Relaxed structures from a DFT study of CHC adsorbed on Co/Si-terminated CoSi(100) precovered with 15.4 Si per nm²

They can include metastable forms and reference structures, such as a clean host or a free molecule. Learned potentials proposed many of the starting structures, and made any amorphous part.

A slab (C2Co48HSi66), relaxed in rev-vdW-DF2 with the first 48 atoms held:
117
Lattice="12.4992 0 0 -3.1248 9.3744 0 0 0 25" pbc="T T F"
Co 0 2.219 6
Co 6.25 2.219 6
Co 3.125 5.344 6
Co 9.374 5.344 6
Co 0 8.469 6
Co 6.25 8.469 6
Si 0.983 0 6.055
Si 7.232 0 6.055
Si 4.107 3.125 6.055
Si 10.357 3.125 6.055
Si 0.983 6.25 6.055
Si 7.232 6.25 6.055
Si 4.687 0.58 6.874
Si 10.937 0.58 6.874
Co 2.468 1.562 6.929
Co 8.718 1.562 6.929
Si 1.562 3.704 6.874
Si 7.812 3.704 6.874
Co -0.657 4.687 6.929
Co 5.593 4.687 6.929
Si -1.562 6.829 6.874
Si 4.687 6.829 6.874
Co 2.468 7.812 6.929
Co 8.718 7.812 6.929
Co 4.687 2.468 8.21
Co 10.937 2.468 8.21
Co 1.562 5.593 8.21
Co 7.812 5.593 8.21
Co -1.562 8.718 8.21
Co 4.687 8.718 8.21
Si 0.58 1.562 8.264
Si 6.829 1.562 8.264
Si 3.704 4.687 8.264
Si 9.954 4.687 8.264
Si 0.58 7.812 8.264
Si 6.829 7.812 8.264
Co 5.344 0 9.139
Co 11.594 0 9.139
Si 3.125 0.983 9.084
Si 9.374 0.983 9.084
Co 2.219 3.125 9.139
Co 8.469 3.125 9.139
Si 0 4.107 9.084
Si 6.25 4.107 9.084
Co -0.906 6.25 9.139
Co 5.344 6.25 9.139
Si 3.125 7.232 9.084
Si 9.374 7.232 9.084
Co 0.002 2.217 10.421
Co 6.251 2.207 10.429
Co 9.374 5.339 10.429
Co 0.011 8.457 10.433
Co 6.252 8.455 10.427
Si 4.11 3.136 10.477
Si 10.359 3.126 10.479
Co 3.119 5.341 10.455
Si 0.986 6.259 10.503
Si 7.233 6.257 10.476
Si -2.132 9.373 10.463
Si 4.114 9.363 10.49
Si 4.7 0.58 11.274
Si 10.938 0.57 11.274
Co 8.736 1.549 11.341
Co 2.486 1.57 11.33
Si 1.569 3.722 11.308
Si 7.811 3.711 11.263
Co -0.651 4.692 11.34
Co 5.588 4.708 11.35
Si -1.558 6.83 11.29
Si 4.698 6.822 11.306
Co 8.714 7.827 11.344
Co 2.489 7.812 11.356
Si 0.601 1.558 12.644
Co 4.686 2.473 12.634
Co 7.81 5.588 12.646
Co -1.546 8.723 12.612
Co 10.965 2.377 12.673
Co 1.581 5.6 12.747
Si 6.86 7.801 12.729
Co 4.748 8.651 12.684
Si 6.845 1.519 12.751
Si 3.714 4.673 12.772
Si 9.955 4.654 12.757
Si 0.591 7.792 12.8
Si 3.185 0.863 13.44
Co 8.435 3.089 13.443
Si 6.284 3.984 13.439
Si -0.037 4.071 13.446
Co 5.341 0.015 13.508
Si 9.326 0.929 13.495
Si 9.378 7.127 13.456
Si 3.142 7.219 13.514
Co 2.133 3.037 13.632
Co -1 6.239 13.573
Co 5.402 6.189 13.723
Co 8.447 9.339 13.731
Si 1.167 0.081 14.81
Si 11.537 1.969 14.94
Si 4.263 2.862 14.945
Si 7.603 5.897 14.999
Si 1.839 5.746 15.159
Si 5.122 8.026 15.214
Si 5.945 1.285 15.402
Si 9.034 4.092 15.433
Si 4.143 5.137 15.436
Si 8.247 1.944 15.548
Si -1.256 4.923 15.563
Si 0.785 3.635 15.729
Si -1.317 7.252 15.682
Si 2.816 8.41 15.693
Si 10.016 0.228 15.815
Si 8.737 7.92 15.814
Si 2.295 1.861 15.944
C 1.398 7.296 16.177
Si 5.835 6.216 16.556
C 0.219 7.833 16.582
H 0.203 8.792 17.123

A slab (C2Co48HSi66), relaxed in rev-vdW-DF2 with the first 48 atoms held:
117
Lattice="12.4992 0 0 -3.1248 9.3744 0 0 0 25" pbc="T T F"
Co 0 2.219 6
Co 6.25 2.219 6
Co 3.125 5.344 6
Co 9.374 5.344 6
Co 0 8.469 6
Co 6.25 8.469 6
Si 0.983 0 6.055
Si 7.232 0 6.055
Si 4.107 3.125 6.055
Si 10.357 3.125 6.055
Si 0.983 6.25 6.055
Si 7.232 6.25 6.055
Si 4.687 0.58 6.874
Si 10.937 0.58 6.874
Co 2.468 1.562 6.929
Co 8.718 1.562 6.929
Si 1.562 3.704 6.874
Si 7.812 3.704 6.874
Co -0.657 4.687 6.929
Co 5.593 4.687 6.929
Si -1.562 6.829 6.874
Si 4.687 6.829 6.874
Co 2.468 7.812 6.929
Co 8.718 7.812 6.929
Co 4.687 2.468 8.21
Co 10.937 2.468 8.21
Co 1.562 5.593 8.21
Co 7.812 5.593 8.21
Co -1.562 8.718 8.21
Co 4.687 8.718 8.21
Si 0.58 1.562 8.264
Si 6.829 1.562 8.264
Si 3.704 4.687 8.264
Si 9.954 4.687 8.264
Si 0.58 7.812 8.264
Si 6.829 7.812 8.264
Co 5.344 0 9.139
Co 11.594 0 9.139
Si 3.125 0.983 9.084
Si 9.374 0.983 9.084
Co 2.219 3.125 9.139
Co 8.469 3.125 9.139
Si 0 4.107 9.084
Si 6.25 4.107 9.084
Co -0.906 6.25 9.139
Co 5.344 6.25 9.139
Si 3.125 7.232 9.084
Si 9.374 7.232 9.084
Co -0.01 2.223 10.409
Co 6.276 2.218 10.424
Si 4.129 3.17 10.441
Co 9.35 5.318 10.441
Co 3.155 5.363 10.45
Co 0.01 8.454 10.429
Co 6.242 8.455 10.434
Si -2.143 9.363 10.45
Si 10.339 3.124 10.48
Si 7.217 6.226 10.522
Si 1.005 6.259 10.497
Si 4.113 9.373 10.504
Si -1.561 6.806 11.249
Si 4.698 0.58 11.262
Si 10.933 0.564 11.269
Co 2.458 1.596 11.272
Si 1.577 3.73 11.272
Si 7.805 3.7 11.333
Co -0.645 4.681 11.325
Co 8.718 7.801 11.318
Co 8.715 1.547 11.394
Co 5.61 4.692 11.416
Si 4.71 6.829 11.352
Co 2.472 7.832 11.421
Co 4.683 2.457 12.529
Si 0.599 1.583 12.617
Co 10.943 2.407 12.645
Co -1.574 8.653 12.59
Co 1.653 5.526 12.703
Si 6.876 7.838 12.748
Co 4.72 8.698 12.722
Si 6.828 1.557 12.814
Si 9.938 4.623 12.774
Si 3.787 4.669 12.82
Co 7.77 5.566 12.755
Si 0.592 7.762 12.798
Si 3.006 0.817 13.291
Si -0.045 4.064 13.441
Si 9.395 7.11 13.424
Co -0.946 6.189 13.457
Co 8.602 9.366 13.506
Si 9.397 0.912 13.579
Co 2.147 3.054 13.628
Co 8.474 3.058 13.598
Si 3.122 7.219 13.575
Co 5.177 0.14 13.66
Si 6.297 3.916 13.703
Co 5.337 6.307 13.768
Si 4.316 2.156 14.73
Si 11.448 1.843 14.852
Si 2.261 5.099 14.993
Si -1.921 9.187 14.997
Si 7.6 6.282 15.08
Si 4.984 8.586 15.073
Si 9.094 4.503 15.445
Si -0.463 7.356 15.365
C 5.536 3.349 15.473
Si 4.587 4.998 15.594
Si -1.123 5.143 15.602
Si 1.855 7.889 15.573
Si 6.187 0.493 15.731
Si 0.616 3.439 15.733
Si 8.452 8.44 15.708
Si 2.289 1.772 15.826
Si 8.199 2.49 15.887
Si 9.764 0.734 16.073
C 6.359 2.396 16.362
Si 5.731 6.794 16.488
H 6.174 2.482 17.445

A slab (C2Co48HSi66), relaxed in rev-vdW-DF2 with the first 48 atoms held:
117
Lattice="12.4992 0 0 -3.1248 9.3744 0 0 0 25" pbc="T T F"
Co 0 2.219 6
Co 6.25 2.219 6
Co 3.125 5.344 6
Co 9.374 5.344 6
Co 0 8.469 6
Co 6.25 8.469 6
Si 0.983 0 6.055
Si 7.232 0 6.055
Si 4.107 3.125 6.055
Si 10.357 3.125 6.055
Si 0.983 6.25 6.055
Si 7.232 6.25 6.055
Si 4.687 0.58 6.874
Si 10.937 0.58 6.874
Co 2.468 1.562 6.929
Co 8.718 1.562 6.929
Si 1.562 3.704 6.874
Si 7.812 3.704 6.874
Co -0.657 4.687 6.929
Co 5.593 4.687 6.929
Si -1.562 6.829 6.874
Si 4.687 6.829 6.874
Co 2.468 7.812 6.929
Co 8.718 7.812 6.929
Co 4.687 2.468 8.21
Co 10.937 2.468 8.21
Co 1.562 5.593 8.21
Co 7.812 5.593 8.21
Co -1.562 8.718 8.21
Co 4.687 8.718 8.21
Si 0.58 1.562 8.264
Si 6.829 1.562 8.264
Si 3.704 4.687 8.264
Si 9.954 4.687 8.264
Si 0.58 7.812 8.264
Si 6.829 7.812 8.264
Co 5.344 0 9.139
Co 11.594 0 9.139
Si 3.125 0.983 9.084
Si 9.374 0.983 9.084
Co 2.219 3.125 9.139
Co 8.469 3.125 9.139
Si 0 4.107 9.084
Si 6.25 4.107 9.084
Co -0.906 6.25 9.139
Co 5.344 6.25 9.139
Si 3.125 7.232 9.084
Si 9.374 7.232 9.084
Co -0.004 2.212 10.416
Co 6.263 2.214 10.433
Co 9.36 5.325 10.447
Co 3.132 5.353 10.442
Co 0.002 8.45 10.434
Co 6.253 8.454 10.431
Si 4.124 3.144 10.466
Si 10.353 3.135 10.475
Si 7.239 6.239 10.496
Si 0.985 6.254 10.489
Si -2.131 9.371 10.47
Si 4.106 9.366 10.489
Si 4.691 0.581 11.266
Si 10.957 0.571 11.271
Co 2.492 1.584 11.287
Si 1.557 3.716 11.274
Si 7.819 3.689 11.331
Co -0.655 4.689 11.336
Si -1.566 6.832 11.278
Si 4.706 6.823 11.304
Co 8.713 1.552 11.356
Co 5.628 4.697 11.356
Co 2.482 7.805 11.375
Co 8.733 7.817 11.356
Co 10.968 2.419 12.634
Co 4.717 2.485 12.621
Si 0.633 1.568 12.656
Si 3.76 4.726 12.706
Co 1.604 5.547 12.697
Co 7.807 5.557 12.722
Si 6.871 7.787 12.705
Co 4.718 8.642 12.694
Co -1.559 8.735 12.654
Si 6.822 1.504 12.77
Si 9.936 4.62 12.788
Si 0.589 7.765 12.771
Si 9.421 0.849 13.399
Si 3.141 0.911 13.386
Co 2.224 3.113 13.542
Si 6.258 3.986 13.542
Si -0.034 4.09 13.485
Co -0.963 6.233 13.48
Si 9.402 7.144 13.489
Co 2.115 9.363 13.492
Co 11.646 0.008 13.64
Si 3.116 7.187 13.567
Co 8.44 2.957 13.701
Co 5.371 6.225 13.691
Si 11.588 2.191 14.836
Si 4.113 2.95 14.879
Si 2.034 5.1 14.973
Si 7.557 6.094 15.054
Si 4.93 8.674 15.069
Si -1.772 9.328 15.067
Si -0.331 7.42 15.318
Si 7.469 1.623 15.433
Si 9.122 4.411 15.548
Si 4.319 5.206 15.491
Si 10.253 0.087 15.606
Si 5.209 1.029 15.586
Si 1.318 2.362 15.568
Si -1.035 5.108 15.603
Si 1.997 8.066 15.577
C 8.93 2.634 15.911
Si 8.876 8.016 15.879
C 10.244 1.921 16.174
Si 5.711 6.814 16.427
Si 0.875 4.427 16.989
H 10.642 2.095 17.187

A slab (Co48Si66), relaxed in rev-vdW-DF2 with the first 48 atoms held:
114
Lattice="12.4992 0 0 -3.1248 9.3744 0 0 0 25" pbc="T T F"
Co 0 2.219 6
Co 6.25 2.219 6
Co 3.125 5.344 6
Co 9.374 5.344 6
Co 0 8.469 6
Co 6.25 8.469 6
Si 0.983 0 6.055
Si 7.232 0 6.055
Si 4.107 3.125 6.055
Si 10.357 3.125 6.055
Si 0.983 6.25 6.055
Si 7.232 6.25 6.055
Si 4.687 0.58 6.874
Si 10.937 0.58 6.874
Co 2.468 1.562 6.929
Co 8.718 1.562 6.929
Si 1.562 3.704 6.874
Si 7.812 3.704 6.874
Co -0.657 4.687 6.929
Co 5.593 4.687 6.929
Si -1.562 6.829 6.874
Si 4.687 6.829 6.874
Co 2.468 7.812 6.929
Co 8.718 7.812 6.929
Co 4.687 2.468 8.21
Co 10.937 2.468 8.21
Co 1.562 5.593 8.21
Co 7.812 5.593 8.21
Co -1.562 8.718 8.21
Co 4.687 8.718 8.21
Si 0.58 1.562 8.264
Si 6.829 1.562 8.264
Si 3.704 4.687 8.264
Si 9.954 4.687 8.264
Si 0.58 7.812 8.264
Si 6.829 7.812 8.264
Co 5.344 0 9.139
Co 11.594 0 9.139
Si 3.125 0.983 9.084
Si 9.374 0.983 9.084
Co 2.219 3.125 9.139
Co 8.469 3.125 9.139
Si 0 4.107 9.084
Si 6.25 4.107 9.084
Co -0.906 6.25 9.139
Co 5.344 6.25 9.139
Si 3.125 7.232 9.084
Si 9.374 7.232 9.084
Co 0.012 2.214 10.422
Co 6.261 2.218 10.421
Co 3.129 5.341 10.436
Co 9.37 5.343 10.446
Co -0.011 8.446 10.438
Co 6.253 8.454 10.421
Si 4.119 3.136 10.464
Si 10.363 3.139 10.47
Si 0.982 6.241 10.492
Si 7.239 6.253 10.495
Si -2.139 9.369 10.489
Si 4.108 9.372 10.477
Si 4.685 0.572 11.263
Si 10.934 0.569 11.272
Co 2.477 1.566 11.325
Co 8.719 1.561 11.334
Si 1.572 3.696 11.29
Si 7.822 3.711 11.3
Co 5.625 4.704 11.348
Si -1.559 6.84 11.302
Si 4.699 6.828 11.292
Co 2.468 7.796 11.35
Co -0.645 4.692 11.352
Co 8.731 7.824 11.369
Co 10.975 2.406 12.609
Co 4.727 2.463 12.591
Si 0.622 1.545 12.73
Si 3.765 4.691 12.702
Co 1.612 5.515 12.704
Co 7.803 5.587 12.715
Si 6.849 7.807 12.727
Co -1.576 8.738 12.717
Co 4.708 8.667 12.655
Si 6.836 1.526 12.752
Si 9.953 4.651 12.764
Si 0.58 7.768 12.776
Si 3.168 0.889 13.442
Si 9.335 0.912 13.456
Co 8.455 3.06 13.538
Si 6.269 3.998 13.511
Si -0.008 4.055 13.491
Co -0.944 6.224 13.547
Si 3.085 7.157 13.502
Si 9.399 7.16 13.5
Co 2.165 9.356 13.463
Co 11.504 0.002 13.624
Co 2.275 3.079 13.59
Co 5.337 6.247 13.644
Si 11.546 2.102 14.846
Si 4.347 2.797 14.895
Si 2.118 5.061 14.992
Si 4.809 8.229 15.006
Si 7.809 6.001 15.1
Si -1.684 9.237 15.185
Si 4.455 5.077 15.441
Si -0.161 7.374 15.384
Si 5.846 1.033 15.459
Si 9.215 4.123 15.499
Si 8.179 1.961 15.612
Si 1.303 2.305 15.568
Si -0.937 4.988 15.613
Si 2.287 8.123 15.62
Si 10.131 0.422 15.776
Si 8.736 8.188 15.781
Si 5.915 6.614 16.406
Si 0.961 4.362 17.003
